Relaxed structures from a DFT study of a free-standing (10-10) film of 7 cation layers cut from wurtzite (P63mc) AlN; bare

They can include metastable forms, forms that only their symmetry keeps from distorting, and reference structures, such as a clean host or a free molecule. Many lattices were held, and may come from another functional. Learned potentials proposed many of the starting structures, and made any amorphous part.

A film (14 Al and 14 N atoms), relaxed in r2SCAN+rVV10:
28
Lattice="3.1017 0 0 0 4.9695 0 0 0 30.9" pbc="T T F"
N 3.072 1.875 6.991
Al 3.072 0.125 7.194
Al 1.521 2.457 7.758
N 1.521 4.354 7.834
N 1.521 1.901 9.632
Al 1.521 0.016 9.669
Al 3.072 2.479 10.511
N 3.072 4.382 10.527
Al 3.072 0.008 12.323
N 3.072 1.902 12.316
Al 1.521 2.489 13.208
N 1.521 4.387 13.212
Al 1.521 0.006 15.004
N 1.521 1.903 15.002
Al 3.072 2.491 15.896
N 3.072 4.388 15.898
Al 3.072 0.004 17.692
N 3.072 1.902 17.688
Al 1.521 2.493 18.577
N 1.521 4.387 18.584
N 1.521 1.897 20.373
Al 1.521 4.964 20.389
Al 3.072 2.5 21.231
N 3.072 4.385 21.268
N 3.072 1.87 23.066
Al 3.072 4.942 23.142
Al 1.521 2.61 23.706
N 1.521 4.36 23.909
